Relaxed crystal structures

Na3B3O4(OH)4 (Cc), relaxed in r2SCAN+rVV10:
{"group": "Cc", "cell": {"a": 12.752, "b": 7.688, "c": 6.832, "beta": 98.49}, "sites": [["Na", "4a", 0, 0.0076, 0], ["Na", "4a", 0.0886, 0.4073, 0.4267], ["Na", "4a", 0.3458, 0.0902, 0.5403], ["H", "4a", 0.0452, 0.2726, 0.8601], ["H", "4a", 0.1456, 0.0385, 0.3202], ["H", "4a", 0.2044, 0.2259, 0.8355], ["H", "4a", 0.3783, 0.2495, 0.889], ["B", "4a", 0.1955, 0.2171, 0.1384], ["B", "4a", 0.2849, 0.4884, 0.6923], ["B", "4a", 0.3957, 0.2377, 0.1926], ["O", "4a", 0.1163, 0.145, 0.2542], ["O", "4a", 0.1597, 0.1675, 0.9268], ["O", "4a", 0.1933, 0.41, 0.1557], ["O", "4a", 0.2788, 0.3146, 0.6994], ["O", "4a", 0.2985, 0.1461, 0.2102], ["O", "4a", 0.3831, 0.4287, 0.2203], ["O", "4a", 0.4327, 0.2106, 0.9988], ["O", "4a", 0.4763, 0.167, 0.3482]]}

H2Si2O3 (R-3), relaxed in r2SCAN+rVV10:
{"group": "R-3", "cell": {"a": 8.898, "c": 14.794}, "sites": [["Si", "6c", 0, 0, 0.1826], ["Si", "18f", 0.2129, 0.8887, 0.0608], ["O", "18f", 0.1124, 0.9142, 0.1459], ["O", "18f", 0.3253, 0.0723, 0.0087], ["H", "6c", 0, 0, 0.281], ["H", "18f", 0.3273, 0.8268, 0.0932]]}

B2O3 (P3121), relaxed in r2SCAN+rVV10:
{"group": "P3_121", "cell": {"a": 16.741, "c": 3.449}, "sites": [["B", "6c", 0.6417, 0.0826, 0.2438], ["B", "6c", 0.7377, 0.2442, 0.1721], ["B", "6c", 0.5797, 0.1725, -0.0092], ["O", "6c", 0.6678, 0.2472, -0.0249], ["O", "6c", 0.7255, 0.1613, 0.3007], ["O", "6c", 0.5679, 0.0883, 0.0995], ["O", "6c", 0.8184, 0.3235, 0.2481], ["O", "3a", 0.6336, 0, "1/3"]]}

(NH4)2B4O7 (Fdd2), relaxed in r2SCAN+rVV10:
{"group": "Fdd2", "cell": {"a": 15.61, "b": 12.513, "c": 7.199}, "sites": [["B", "16b", 0.1157, 0.0422, 0.201], ["B", "16b", 0.0175, 0.9078, 0.0686], ["O", "16b", 0.2012, 0.0603, 0.2301], ["O", "16b", 0.0838, 0.9399, 0.2103], ["O", "16b", 0.0634, 0.1243, 0.1542], ["O", "8a", 0, 0, 0.944], ["N", "16b", 0.1823, 0.097, 0.804], ["H", "16b", 0.1262, 0.0598, 0.8412], ["H", "16b", 0.2293, 0.0378, 0.7829], ["H", "16b", 0.1749, 0.1392, 0.6794], ["H", "16b", 0.1999, 0.1448, 0.9124]]}

Be(OH)2 (I-43m), relaxed in r2SCAN+rVV10:
{"group": "I-43m", "cell": {"a": 8.454}, "sites": [["Be", "12d", 0.25, 0.5, 0], ["O", "24g", 0.1464, 0.1464, 0.4295], ["H", "24g", 0.1286, 0.1286, 0.3191]]}

(NH4)2B4O7·2H2O (Fdd2), relaxed in r2SCAN+rVV10:
{"group": "Fdd2", "cell": {"a": 12.494, "b": 12.355, "c": 11.756}, "sites": [["B", "16b", 0.1302, 0.0361, 0.201], ["B", "16b", 0.0277, 0.9071, 0.0896], ["O", "16b", 0.2102, 0.0572, 0.2766], ["O", "16b", 0.1271, 0.9328, 0.156], ["O", "16b", 0.0588, 0.1135, 0.1715], ["O", "8a", 0, 0, 0.0171], ["O", "16b", 0.1437, 0.0623, 0.6014], ["N", "16b", 0.1285, 0.0839, 0.8453], ["H", "16b", 0.0825, 0.0484, 0.91], ["H", "16b", 0.202, 0.0454, 0.8414], ["H", "16b", 0.0973, 0.0719, 0.7657], ["H", "16b", 0.1326, 0.1671, 0.8556], ["H", "16b", 0.1284, 0.0998, 0.5292], ["H", "16b", 0.2211, 0.0716, 0.6099]]}

(NH4)2B4O7·H2O (C2), relaxed in r2SCAN+rVV10:
{"group": "I2", "cell": {"a": 8.358, "b": 11.842, "c": 8.851, "beta": 91.11}, "sites": [["B", "4c", 0.1614, 0.201, 0.901], ["B", "4c", 0.9238, 0.0863, 0.8826], ["B", "4c", 0.6055, 0.4528, 0.8326], ["B", "4c", 0.6245, 0.3483, 0.0703], ["O", "4c", 0.2557, 0.2848, 0.8435], ["O", "4c", 0.0478, 0.1538, 0.8063], ["O", "4c", 0.188, 0.1634, 0.0443], ["O", "2a", 0, 0.0127, 0], ["O", "4c", 0.6727, 0.5209, 0.7255], ["O", "4c", 0.7003, 0.4188, 0.9525], ["O", "4c", 0.4497, 0.4222, 0.8173], ["O", "2b", 0.5, 0.2764, 0], ["O", "4c", 0.2201, 0.6159, 0.9222], ["N", "4c", 0.2203, 0.8507, 0.9512], ["N", "4c", 0.5238, 0.1044, 0.7953], ["H", "4c", 0.1288, 0.9131, 0.9613], ["H", "4c", 0.2491, 0.8402, 0.8371], ["H", "4c", 0.1884, 0.7705, 0.9837], ["H", "4c", 0.3145, 0.8735, 0.0183], ["H", "4c", 0.2365, 0.5416, 0.9719], ["H", "4c", 0.3112, 0.6216, 0.8542], ["H", "4c", 0.532, 0.1763, 0.8658], ["H", "4c", 0.6389, 0.0752, 0.7706], ["H", "4c", 0.4669, 0.0437, 0.8549], ["H", "4c", 0.4494, 0.1175, 0.7013]]}

NH4B5O8·4H2O (I-4), relaxed in r2SCAN+rVV10:
{"group": "I-4", "cell": {"a": 7.742, "c": 22.928}, "sites": [["B", "2a", 0, 0, 0], ["B", "2c", 0, 0.5, 0.25], ["B", "8g", 0.0938, 0.1269, 0.0931], ["B", "8g", 0.0974, 0.3806, 0.1561], ["O", "8g", 0.099, 0.1234, 0.0349], ["O", "8g", 0.115, 0.3922, 0.2146], ["O", "4e", 0, 0, 0.1237], ["O", "4f", 0, 0.5, 0.1256], ["O", "8g", 0.1746, 0.2487, 0.1262], ["O", "8g", 0.2294, 0.3442, 0.9378], ["O", "8g", 0.1878, 0.2362, 0.8068], ["N", "2b", 0, 0, 0.5], ["N", "2d", 0, 0.5, 0.75], ["H", "8g", 0.4055, 0.4444, 0.9741], ["H", "8g", 0.0638, 0.41, 0.7756], ["H", "8g", 0.1886, 0.2603, 0.9661], ["H", "8g", 0.2418, 0.2872, 0.9006], ["H", "8g", 0.2509, 0.194, 0.7726], ["H", "8g", 0.1095, 0.1442, 0.818]]}

Be2(BO3)(OH) (Pbca), relaxed in r2SCAN+rVV10:
{"group": "Pbca", "cell": {"a": 9.685, "b": 12.061, "c": 4.42}, "sites": [["Be", "8c", -0.0018, 0.1889, 0.2594], ["Be", "8c", 0.2341, 0.0679, 0.2775], ["B", "8c", 0.1028, 0.1055, 0.7731], ["O", "8c", 0.034, 0.187, 0.618], ["O", "8c", 0.0963, 0.1011, 0.0826], ["O", "8c", 0.1854, 0.033, 0.6171], ["O", "8c", 0.3337, 0.1763, 0.2952], ["H", "8c", 0.3097, 0.2252, 0.4632]]}

(NH4)2B4O7·H2O (C2), relaxed in r2SCAN:
{"group": "I2", "cell": {"a": 8.554, "b": 11.736, "c": 8.973, "beta": 91.2}, "sites": [["B", "4c", 0.1623, 0.201, 0.9053], ["B", "4c", 0.9288, 0.0868, 0.8819], ["B", "4c", 0.6006, 0.4531, 0.8335], ["B", "4c", 0.6224, 0.3469, 0.0684], ["O", "4c", 0.259, 0.2828, 0.8486], ["O", "4c", 0.0533, 0.1534, 0.8096], ["O", "4c", 0.1813, 0.1656, 0.0486], ["O", "2a", 0, 0.0121, 0], ["O", "4c", 0.6646, 0.5219, 0.7271], ["O", "4c", 0.6938, 0.4195, 0.9519], ["O", "4c", 0.449, 0.4205, 0.819], ["O", "2b", 0.5, 0.2739, 0], ["O", "4c", 0.2142, 0.6122, 0.9144], ["N", "4c", 0.2159, 0.8499, 0.9444], ["N", "4c", 0.5354, 0.104, 0.7933], ["H", "4c", 0.1268, 0.9126, 0.9584], ["H", "4c", 0.242, 0.8415, 0.8315], ["H", "4c", 0.1858, 0.7684, 0.9746], ["H", "4c", 0.3099, 0.8717, 0.0088], ["H", "4c", 0.2359, 0.5398, 0.9678], ["H", "4c", 0.3023, 0.6188, 0.8467], ["H", "4c", 0.5371, 0.1753, 0.8655], ["H", "4c", 0.6496, 0.0798, 0.7676], ["H", "4c", 0.4873, 0.0384, 0.8498], ["H", "4c", 0.4602, 0.1158, 0.7023]]}

(NH4)2B4O7·H2O (Cc), relaxed in r2SCAN+rVV10:
{"group": "Cc", "cell": {"a": 12.177, "b": 12.023, "c": 8.506, "beta": 135.65}, "sites": [["B", "4a", 0.0708, 0.903, 0.402], ["B", "4a", 0.3351, 0.8425, 0.3933], ["B", "4a", 0.0666, 0.7804, 0.1761], ["B", "4a", 0.1173, 0.9744, 0.1816], ["O", "4a", 0.066, 0.922, 0.557], ["O", "4a", 0.4922, 0.8213, 0.5418], ["O", "4a", 0.0366, 0.7994, 0.3126], ["O", "4a", 0.287, 0.9505, 0.316], ["O", "4a", 0.1062, 0.99, 0.3407], ["O", "4a", 0.2347, 0.7594, 0.323], ["O", "4a", 0.0187, 0.8793, 0.034], ["O", "4a", 0.4745, 0.9419, 0.2175], ["N", "4a", 0.7247, 0.9712, 0.7626], ["N", "4a", 0.9482, 0.7933, 0.6742], ["H", "4a", 0.8365, 0.9318, 0.8742], ["H", "4a", 0.9877, 0.8316, 0.8198], ["H", "4a", 0.6343, 0.9112, 0.6592], ["H", "4a", -0.0025, 0.8343, 0.6272], ["H", "4a", 0.7162, 1.0306, 0.6693], ["H", "4a", 0.8294, 0.8008, 0.5481], ["H", "4a", 0.7026, 0.0078, 0.8458], ["H", "4a", 0.9706, 0.7083, 0.6992], ["H", "4a", 0.4086, 0.9755, 0.0667], ["H", "4a", 0.4115, 0.9551, 0.2471]]}

(NH4)2B4O7·H2O (Fdd2), relaxed in r2SCAN+rVV10:
{"group": "Fdd2", "cell": {"a": 14.045, "b": 11.107, "c": 9.413}, "sites": [["B", "16b", 0.1298, 0.0224, 0.201], ["B", "16b", 0.0104, 0.8931, 0.0882], ["O", "16b", 0.2202, 0.0332, 0.2575], ["O", "16b", 0.0915, 0.9095, 0.1893], ["O", "16b", 0.0799, 0.123, 0.1628], ["O", "8a", 0, 0, 0.9966], ["O", "8a", 0, 0, 0.5041], ["N", "16b", 0.0987, 0.0777, 0.7661], ["H", "16b", 0.0668, 0.044, 0.8603], ["H", "16b", 0.1695, 0.0508, 0.7639], ["H", "16b", 0.0658, 0.0444, 0.6775], ["H", "16b", 0.0942, 0.1691, 0.7607], ["H", "16b", 0.036, 0.0555, 0.4444]]}
